Relaxed structures from a DFT study of a recoiling Si atom in SiGe (F-43m); bonded to 4 Ge, 144-atom cell at 0 K, 28° from pointing at a bonded neighbour, on a line that passes 0.5 Å from the Si atom 3.9 Å ahead

They can include metastable forms, forms that only their symmetry keeps from distorting, and reference structures, such as a clean host or a free molecule. Many lattices were held, and may come from another functional. Learned potentials proposed many of the starting structures, and made any amorphous part.

A supercell after a recoil (72 Ge and 72 Si atoms), relaxed in r2SCAN:
144
Lattice="11.1062 -8.3296 -8.3296 11.1062 -8.3296 8.3296 -11.1062 -8.3296 8.3296" pbc="T T T"
Ge 9.794 -9.677 -6.917
Si 8.41 -8.277 -5.53
Si 11.156 -10.966 -5.4
Ge 15.397 -12.41 -4.088
Ge 7.004 -9.651 -4.142
Ge 12.576 -9.59 -4.091
Ge 9.763 -12.318 -4.004
Si 5.649 -13.827 -2.784
Si 5.608 -8.248 -2.775
Si 11.183 -13.798 -2.723
Si 16.757 -13.826 -2.724
Si 8.353 -10.981 -2.663
Si 13.957 -11.03 -2.742
Ge 4.23 -15.229 -1.399
Ge 9.782 -15.199 -1.358
Ge 4.208 -9.628 -1.391
Ge 7 -6.852 -1.395
Ge 4.147 -4.139 -1.355
Ge 15.388 -15.214 -1.327
Ge 6.972 -12.423 -1.343
Ge 12.575 -12.415 -1.349
Ge 9.784 -9.614 -1.331
Si 5.547 -16.66 0.01
Si 0.048 -16.618 -0.002
Si 11.185 -16.588 0.014
Si 16.776 -16.61 0.032
Si 2.826 -13.824 -0.028
Si 8.361 -13.835 0.018
Si 13.999 -13.785 0.022
Si 0.058 -11.026 -0.01
Si 5.576 -11.024 0.012
Si 11.169 -11.035 0.027
Si 2.804 -8.251 0.004
Si 8.377 -8.233 0.013
Si 5.593 -5.494 0.005
Si 2.654 -2.895 0.085
Ge 9.783 -17.99 1.38
Ge 15.38 -18.003 1.394
Ge 1.433 -15.211 1.364
Ge 6.949 -15.243 1.38
Ge 12.588 -15.191 1.387
Ge 18.13 -15.206 1.43
Ge -1.313 -12.411 1.402
Ge 4.171 -12.413 1.369
Ge 9.764 -12.437 1.39
Ge 15.402 -12.369 1.394
Ge 12.563 -9.65 1.411
Ge 1.422 -9.61 1.403
Ge 6.982 -9.629 1.38
Ge 4.199 -6.861 1.408
Ge 1.287 -4.261 1.718
Si -0.523 -6.073 1.815
Si 13.983 -16.601 2.748
Si 5.56 -13.813 2.727
Si 8.375 -11.021 2.748
Si 5.606 -19.382 2.772
Si 16.751 -19.402 2.793
Si 2.806 -16.596 2.76
Si 8.378 -16.604 2.754
Si 0.073 -13.812 2.779
Si 11.169 -13.822 2.765
Si 16.728 -13.798 2.8
Si -2.674 -10.971 2.774
Si 2.809 -11.02 2.784
Si 13.973 -11.027 2.787
Si 5.594 -8.258 2.785
Si 0.161 -8.111 2.821
Si -2.558 -5.387 2.821
Si 2.914 -5.496 2.926
Ge 6.995 -17.989 4.143
Ge 12.603 -18.045 4.063
Ge 4.188 -15.199 4.12
Ge 9.771 -15.223 4.133
Ge 6.938 -12.398 4.066
Ge -4.007 -6.845 4.148
Ge 15.345 -20.776 4.178
Ge -1.311 -15.201 4.176
Ge 15.307 -15.194 4.185
Ge -4.095 -12.386 4.167
Ge 1.449 -12.419 4.177
Ge 12.556 -12.433 4.152
Ge 9.77 -9.687 4.185
Ge -1.286 -9.563 4.155
Ge 4.22 -9.65 4.18
Ge 6.999 -6.881 4.171
Ge 1.558 -6.885 4.323
Si 11.196 -16.706 5.41
Si 8.29 -13.798 5.413
Si 8.372 -19.439 5.489
Si 13.95 -19.374 5.543
Si 5.55 -16.611 5.486
Si -2.708 -13.795 5.543
Si 0.076 -11.004 5.547
Si 5.62 -11.043 5.548
Si 11.16 -22.155 5.557
Si 0.064 -16.56 5.604
Si 13.857 -13.85 5.582
Si 2.843 -13.813 5.557
Si -5.529 -11.06 5.582
Si 11.137 -11.124 5.574
Si -2.707 -8.258 5.58
Si 8.394 -8.271 5.553
Si 2.902 -8.295 5.662
Ge 9.817 -18.089 6.785
Ge 6.9 -15.171 6.788
Ge 12.55 -20.753 6.932
Ge 12.435 -15.322 6.904
Ge 9.674 -12.545 6.903
Ge -1.319 -12.411 6.932
Ge 4.242 -12.431 6.948
Ge -4.125 -9.664 6.947
Ge 7.029 -9.668 6.944
Ge 9.772 -23.542 6.951
Ge 7.033 -20.762 6.969
Ge 4.238 -17.97 6.958
Ge 1.465 -15.189 6.966
Ge 1.469 -9.673 6.987
Ge 12.523 -9.734 6.97
Si 10.354 -14.634 7.936
Ge 8.576 -16.412 8.015
Si 5.716 -19.28 8.334
Si 0.062 -13.815 8.33
Si 5.636 -13.826 8.326
Si 8.41 -11.074 8.332
Si -2.72 -11.043 8.325
Si 8.409 -22.145 8.364
Si 2.849 -16.588 8.352
Si 2.858 -11.064 8.358
Ge 7.17 -17.825 9.674
Ge -1.325 -15.21 9.726
Ge 4.252 -15.206 9.731
Ge 1.466 -12.469 9.721
Ge 7.05 -12.457 9.731
Ge -4.112 -12.438 9.711
Ge -6.986 -9.752 9.724
Si 0.055 -16.611 11.129
Si 5.691 -16.559 11.099
Si -2.725 -13.838 11.092
Si 2.847 -13.845 11.131
Si 0.063 -11.084 11.067
Ge 4.268 -17.967 12.49
Ge 1.448 -15.235 12.522
Ge -1.325 -12.471 12.457
Si 2.832 -16.644 13.904

A supercell after a recoil (72 Ge and 72 Si atoms), relaxed in r2SCAN:
144
Lattice="11.1062 -8.3296 -8.3296 11.1062 -8.3296 8.3296 -11.1062 -8.3296 8.3296" pbc="T T T"
Si 8.403 -8.312 -5.548
Ge 12.579 -9.683 -4.159
Ge 9.791 -12.432 -4.13
Ge 6.968 -9.632 -4.127
Ge 15.411 -12.402 -4.038
Si 5.622 -13.794 -2.781
Si 8.374 -11.026 -2.762
Si 11.176 -13.818 -2.738
Si 16.789 -13.812 -2.697
Si 13.972 -11.02 -2.724
Si 5.538 -8.224 -2.734
Ge 4.221 -15.204 -1.41
Ge 9.754 -15.188 -1.366
Ge 15.394 -15.241 -1.353
Ge 6.937 -12.361 -1.371
Ge 12.582 -12.433 -1.365
Ge 9.783 -9.648 -1.386
Ge 6.986 -6.872 -1.372
Ge 4.183 -4.127 -1.376
Ge 4.044 -9.47 -1.294
Si 16.8 -16.66 0.015
Si 0.082 -16.613 0.024
Si 5.572 -16.606 -0.009
Si 11.154 -16.589 0.007
Si 2.832 -13.816 -0.012
Si 8.346 -13.777 -0.005
Si 13.98 -13.835 0.008
Si 0.087 -11.026 0.031
Si 11.178 -11.03 -0.001
Si 5.514 -10.942 0.018
Si 8.388 -8.259 0.002
Si 5.59 -5.505 0.03
Si 2.832 -2.734 0.02
Si 2.684 -8.114 0.361
Ge 0.895 -6.336 0.436
Ge 6.957 -15.202 1.341
Ge 4.216 -17.993 1.41
Ge 9.766 -18.005 1.365
Ge 15.373 -18.001 1.406
Ge 1.466 -15.211 1.402
Ge 12.561 -15.206 1.381
Ge 18.115 -15.226 1.424
Ge -1.308 -12.417 1.42
Ge 4.202 -12.426 1.384
Ge 9.77 -12.414 1.37
Ge 15.37 -12.425 1.37
Ge 6.998 -9.639 1.393
Ge 12.562 -9.608 1.359
Ge -1.284 -1.398 1.383
Si -1.184 -6.998 1.496
Ge 1.584 -4.191 1.469
Ge 1.433 -9.741 1.559
Ge 4.314 -6.865 1.554
Si 8.329 -16.623 2.682
Si 5.586 -13.821 2.743
Si 11.161 -13.8 2.742
Si 13.991 -10.978 2.688
Si 5.619 -19.375 2.806
Si 16.779 -19.393 2.776
Si 11.163 -19.332 2.806
Si 2.846 -16.599 2.798
Si 13.953 -16.592 2.768
Si 0.08 -13.821 2.797
Si 16.694 -13.829 2.809
Si -2.716 -11.052 2.816
Si 8.386 -11.03 2.761
Si -2.593 -5.539 2.76
Si 0.101 -2.784 2.783
Si 2.862 -11.103 2.865
Si 0.032 -8.364 2.937
Si 5.686 -8.28 2.867
Si 2.952 -5.468 2.945
Ge 9.676 -15.22 4.021
Ge 12.578 -12.316 4.023
Ge 6.944 -12.405 4.109
Ge 9.766 -9.589 4.114
Ge 9.789 -20.751 4.172
Ge 15.334 -20.708 4.191
Ge 7.014 -17.977 4.171
Ge 12.532 -17.892 4.193
Ge -1.315 -15.233 4.159
Ge 4.24 -15.208 4.177
Ge 15.243 -15.174 4.205
Ge -4.111 -12.452 4.18
Ge 1.456 -12.466 4.229
Ge 4.245 -9.659 4.215
Ge -4.061 -6.865 4.164
Ge 1.465 -6.888 4.222
Ge 7.049 -6.869 4.234
Ge -1.365 -9.716 4.285
Si 8.322 -13.822 5.415
Si 11.188 -10.965 5.422
Si 11.079 -16.445 5.516
Si 13.793 -13.714 5.527
Si 11.166 -22.141 5.572
Si 8.43 -19.349 5.564
Si 13.915 -19.29 5.588
Si 0.078 -16.608 5.554
Si 5.641 -16.584 5.567
Si -2.716 -13.847 5.554
Si 2.86 -13.835 5.589
Si -5.513 -11.072 5.565
Si 0.068 -11.081 5.617
Si 5.633 -11.049 5.584
Si -2.744 -8.272 5.604
Si 2.859 -8.27 5.599
Si 8.431 -8.266 5.593
Si 11.75 -14.402 6.512
Ge 9.953 -12.597 6.626
Ge 12.555 -20.742 6.947
Ge 9.838 -17.953 6.936
Ge 7.022 -15.164 6.93
Ge 12.548 -9.675 6.94
Ge 9.804 -23.537 6.987
Ge 7.07 -20.738 6.986
Ge 4.253 -17.953 6.976
Ge 1.456 -15.206 6.954
Ge -1.337 -12.467 6.961
Ge 4.239 -12.431 6.973
Ge 7.124 -9.754 6.963
Ge -4.139 -9.673 6.962
Ge 1.454 -9.657 6.973
Si 5.655 -19.356 8.341
Si 2.859 -16.556 8.342
Si 8.592 -11.228 8.272
Si -2.732 -11.069 8.328
Si 8.415 -22.149 8.383
Ge 8.45 -16.559 8.374
Si 0.068 -13.812 8.351
Si 5.64 -13.812 8.352
Si 2.849 -11.039 8.358
Ge -1.332 -15.19 9.714
Ge 7.103 -12.476 9.713
Ge -4.118 -12.44 9.735
Ge 7.006 -17.976 9.768
Ge 4.24 -15.18 9.753
Ge 1.45 -12.408 9.751
Si 0.069 -16.556 11.081
Si 5.624 -16.578 11.14
Si -2.711 -13.816 11.124
Si 2.842 -13.788 11.142
Ge 4.23 -17.981 12.503
Ge 1.448 -15.199 12.507
Si 2.828 -16.604 13.887

A supercell after a recoil (72 Ge and 72 Si atoms), relaxed in r2SCAN:
144
Lattice="11.1062 -8.3296 -8.3296 11.1062 -8.3296 8.3296 -11.1062 -8.3296 8.3296" pbc="T T T"
Ge 9.792 -9.632 -6.913
Si 11.164 -11.049 -5.532
Si 8.404 -8.239 -5.53
Ge 15.312 -12.374 -4.17
Ge 7.033 -9.61 -4.107
Ge 12.563 -9.642 -4.137
Si 11.15 -13.793 -2.805
Si 16.836 -13.646 -2.822
Si 8.412 -11.073 -2.791
Si 5.633 -13.803 -2.726
Si 13.988 -10.98 -2.73
Si 5.615 -8.236 -2.738
Ge 15.403 -15.038 -1.492
Ge 9.764 -15.154 -1.386
Ge 7.007 -12.395 -1.356
Ge 12.542 -12.383 -1.405
Ge 4.226 -9.622 -1.352
Ge 9.782 -9.646 -1.389
Ge 7.002 -6.846 -1.35
Ge 4.239 -4.059 -1.35
Ge 4.235 -15.183 -1.347
Si 0.08 -16.564 0.046
Si 5.611 -16.584 0.033
Ge 13.976 -16.55 0.013
Si 16.784 -16.547 0.001
Si 2.849 -13.791 0.029
Si 8.383 -13.79 0.035
Si 13.959 -13.69 0.048
Si 0.074 -10.99 -0.014
Si 5.623 -11.005 0.032
Si 11.171 -11.008 0.02
Si 2.83 -8.233 0.024
Si 8.4 -8.241 0.017
Si 5.626 -5.445 0.041
Si 2.798 -2.727 0.038
Si 11.128 -16.518 0.054
Ge 4.209 -17.976 1.423
Ge 9.774 -17.952 1.446
Ge 1.481 -15.181 1.438
Ge 7.001 -15.193 1.424
Ge 18.136 -15.141 1.422
Ge -1.307 -12.36 1.416
Ge 4.232 -12.4 1.415
Ge 9.771 -12.386 1.41
Ge 15.418 -12.299 1.423
Ge 1.438 -9.629 1.41
Ge 7.01 -9.611 1.416
Ge 12.566 -9.619 1.408
Ge 4.224 -6.841 1.408
Ge 1.358 -4.155 1.382
Ge 15.44 -18.038 1.51
Si 12.512 -15.08 1.479
Si -0.166 -8.25 2.562
Si -2.708 -5.688 2.602
Si 5.638 -19.308 2.826
Si 11.174 -19.346 2.812
Si 2.877 -16.569 2.843
Si 8.393 -16.553 2.835
Si 13.931 -16.532 2.842
Si 0.061 -13.788 2.785
Si 5.615 -13.79 2.804
Si 16.729 -13.768 2.804
Si -2.746 -11.004 2.799
Si 2.84 -10.998 2.792
Si 8.391 -10.996 2.807
Si 13.953 -10.994 2.812
Si 5.624 -8.209 2.801
Si 2.809 -5.464 2.778
Si 16.826 -19.431 2.895
Si 11.128 -13.747 2.857
Ge 1.303 -6.868 4.03
Ge -1.376 -4.18 4.068
Ge 15.333 -20.755 4.224
Ge 12.547 -17.961 4.197
Ge -1.317 -15.174 4.189
Ge 9.779 -15.179 4.24
Ge 15.349 -15.144 4.204
Ge -4.097 -12.398 4.198
Ge 1.477 -12.426 4.164
Ge 7.005 -12.401 4.174
Ge 12.574 -12.381 4.205
Ge -1.336 -9.627 4.153
Ge 4.242 -9.622 4.178
Ge 9.796 -9.616 4.187
Ge -4.114 -6.839 4.184
Ge 7.041 -6.83 4.179
Ge 9.781 -20.672 4.255
Ge 7.032 -17.932 4.263
Ge 4.305 -15.191 4.258
Si -0.012 -11.095 5.494
Si 2.77 -8.209 5.455
Si 11.185 -22.109 5.579
Si 13.954 -19.342 5.585
Si 0.069 -16.575 5.572
Si 11.177 -16.594 5.608
Si -2.726 -13.804 5.577
Si 2.849 -13.801 5.576
Si 8.363 -13.769 5.599
Si 13.95 -13.774 5.6
Si -5.489 -11.008 5.583
Si 5.62 -11.011 5.569
Si 11.177 -10.995 5.589
Si -2.715 -8.241 5.56
Si 8.418 -8.22 5.583
Si 8.491 -19.196 5.702
Si 5.765 -16.494 5.721
Ge 12.562 -15.182 6.947
Ge 9.783 -12.394 6.941
Ge 1.345 -9.693 6.883
Ge 7.033 -9.641 6.946
Ge 9.803 -23.493 6.982
Ge 12.567 -20.735 6.974
Ge 7.068 -20.63 7.002
Ge 4.295 -17.912 6.992
Ge 1.463 -15.192 6.965
Ge -1.346 -12.424 6.977
Ge 4.244 -12.414 6.952
Ge -4.096 -9.619 6.963
Ge 12.566 -9.617 6.979
Ge 9.768 -17.706 7.216
Ge 7.261 -15.169 7.222
Si 0.072 -13.801 8.344
Si 5.636 -13.787 8.335
Si 8.42 -22.088 8.357
Si 5.763 -19.182 8.415
Si 2.864 -16.556 8.367
Ge 10.94 -14.019 8.385
Si 2.838 -11.061 8.356
Si -2.708 -11 8.355
Si 8.404 -11.024 8.358
Si 9.19 -15.74 9.248
Ge -1.319 -15.168 9.747
Ge 7.026 -12.44 9.739
Ge 7.249 -17.701 9.757
Ge 4.264 -15.173 9.752
Ge -4.09 -12.381 9.763
Ge 1.439 -12.423 9.765
Si 0.073 -16.559 11.127
Si 5.631 -16.589 11.149
Si 2.859 -13.803 11.135
Si -2.68 -13.748 11.148
Ge 4.225 -17.942 12.535
Ge 1.457 -15.178 12.525
Si 2.843 -16.562 13.926

A supercell after a recoil (72 Ge and 72 Si atoms), relaxed in r2SCAN:
144
Lattice="11.1062 -8.3296 -8.3296 11.1062 -8.3296 8.3296 -11.1062 -8.3296 8.3296" pbc="T T T"
Ge 9.801 -9.636 -6.948
Si 11.213 -11.005 -5.555
Si 8.421 -8.233 -5.566
Ge 15.36 -12.42 -4.163
Ge 6.972 -9.586 -4.206
Ge 12.603 -9.629 -4.151
Si 5.601 -13.823 -2.786
Si 16.746 -13.795 -2.761
Si 8.367 -10.987 -2.802
Si 14.033 -10.981 -2.768
Si 5.611 -8.235 -2.756
Ge 4.222 -15.184 -1.371
Ge 15.344 -15.195 -1.408
Ge 6.94 -12.411 -1.371
Si 9.822 -12.406 -1.414
Ge 12.674 -12.406 -1.376
Ge 4.215 -9.631 -1.382
Ge 9.796 -9.553 -1.375
Ge 7.013 -6.851 -1.378
Ge 4.223 -4.096 -1.378
Si 0.097 -16.573 0.007
Si 5.604 -16.597 0.002
Si 11.228 -16.606 0.035
Si 16.727 -16.578 0.003
Si 2.821 -13.785 0.002
Si 8.379 -13.836 0.044
Si 14.027 -13.8 0.039
Si 5.593 -10.999 0.034
Si 2.816 -8.251 0.009
Si 8.383 -8.222 0.037
Si 5.625 -5.467 0.013
Si 2.822 -2.723 0.01
Si 11.229 -10.985 0.054
Si -1.668 -7.049 1.292
Ge 4.224 -17.993 1.398
Ge 9.803 -17.975 1.407
Ge 15.34 -17.966 1.4
Ge 1.482 -15.193 1.414
Ge 6.971 -15.239 1.438
Ge 12.6 -15.182 1.405
Ge 18.124 -15.179 1.38
Ge -1.307 -12.403 1.405
Ge 4.206 -12.409 1.4
Ge 15.437 -12.359 1.385
Ge 1.388 -9.626 1.375
Ge 7.006 -9.626 1.407
Ge 12.651 -9.585 1.437
Ge 4.228 -6.864 1.384
Ge 1.417 -4.13 1.387
Ge 9.8 -12.412 1.481
Si -0.091 -8.222 2.674
Si -2.704 -5.532 2.741
Si 5.637 -19.352 2.781
Si 11.197 -19.375 2.78
Si 16.731 -19.369 2.767
Si 2.893 -16.571 2.801
Si 8.418 -16.591 2.805
Si 13.945 -16.596 2.81
Si 0.087 -13.795 2.779
Si 5.609 -13.787 2.79
Si 11.212 -13.827 2.815
Si 16.742 -13.806 2.794
Si -2.72 -11.038 2.793
Si 2.809 -11.001 2.771
Si 8.386 -10.995 2.81
Si 14.007 -11.033 2.794
Si 5.615 -8.237 2.792
Si 2.848 -5.467 2.773
Ge 1.449 -6.934 4.062
Ge -1.319 -4.098 4.088
Ge 9.803 -20.759 4.159
Ge 15.336 -20.733 4.172
Ge 7.023 -17.984 4.188
Ge 12.522 -17.966 4.199
Ge -1.305 -15.18 4.167
Ge 4.302 -15.211 4.22
Ge 9.795 -15.188 4.193
Ge 15.33 -15.187 4.174
Ge -4.085 -12.428 4.187
Ge 1.474 -12.417 4.179
Ge 7.008 -12.411 4.166
Ge 12.587 -12.402 4.178
Ge -1.305 -9.669 4.167
Ge 4.228 -9.643 4.162
Ge 9.808 -9.627 4.184
Ge -4.103 -6.863 4.167
Ge 7.019 -6.857 4.174
Si 0.114 -16.549 5.545
Si -2.725 -8.284 5.532
Si 2.833 -8.259 5.541
Si 0.131 -5.519 5.519
Si 11.192 -22.131 5.555
Si 8.444 -19.362 5.552
Si 13.932 -19.355 5.565
Si 11.075 -16.644 5.626
Si 5.772 -16.527 5.642
Si -2.694 -13.807 5.569
Si 2.885 -13.8 5.558
Si 8.373 -13.804 5.553
Si 13.928 -13.822 5.58
Si -5.482 -11.043 5.562
Si 0.085 -11.031 5.568
Si 5.625 -11.025 5.556
Si 11.188 -11.025 5.568
Si 8.409 -8.24 5.568
Ge 7.035 -20.728 6.941
Ge 12.514 -15.234 6.938
Ge 9.77 -12.413 6.918
Ge 1.487 -9.66 6.949
Ge 7.013 -9.635 6.946
Ge 12.586 -9.636 6.939
Ge 9.805 -23.513 6.955
Ge 12.52 -20.709 6.964
Ge 4.341 -17.941 6.97
Ge 1.499 -15.182 6.957
Ge -1.305 -12.418 6.954
Ge 4.296 -12.449 6.959
Ge -4.099 -9.651 6.955
Ge -1.305 -6.951 6.951
Ge 9.499 -17.839 7.073
Ge 7.347 -15.319 7.107
Si 8.417 -22.117 8.336
Si 11.067 -19.284 8.288
Si 2.916 -16.56 8.331
Si 5.747 -13.874 8.283
Si 0.092 -13.803 8.335
Si 2.887 -11.051 8.332
Si -2.692 -11.025 8.338
Si 8.406 -11.028 8.33
Si 5.788 -19.256 8.382
Ge 11.014 -13.934 8.391
Ge 7.368 -17.798 9.62
Ge -1.296 -15.184 9.728
Ge 4.326 -15.19 9.718
Ge -4.081 -12.415 9.726
Ge 1.489 -12.424 9.721
Ge 7.021 -12.424 9.717
Si 5.74 -16.627 11.041
Si 0.087 -16.566 11.124
Si -2.696 -13.807 11.11
Si 2.89 -13.821 11.095
Ge 4.3 -17.955 12.476
Ge 1.492 -15.186 12.503
Si 2.881 -16.588 13.872
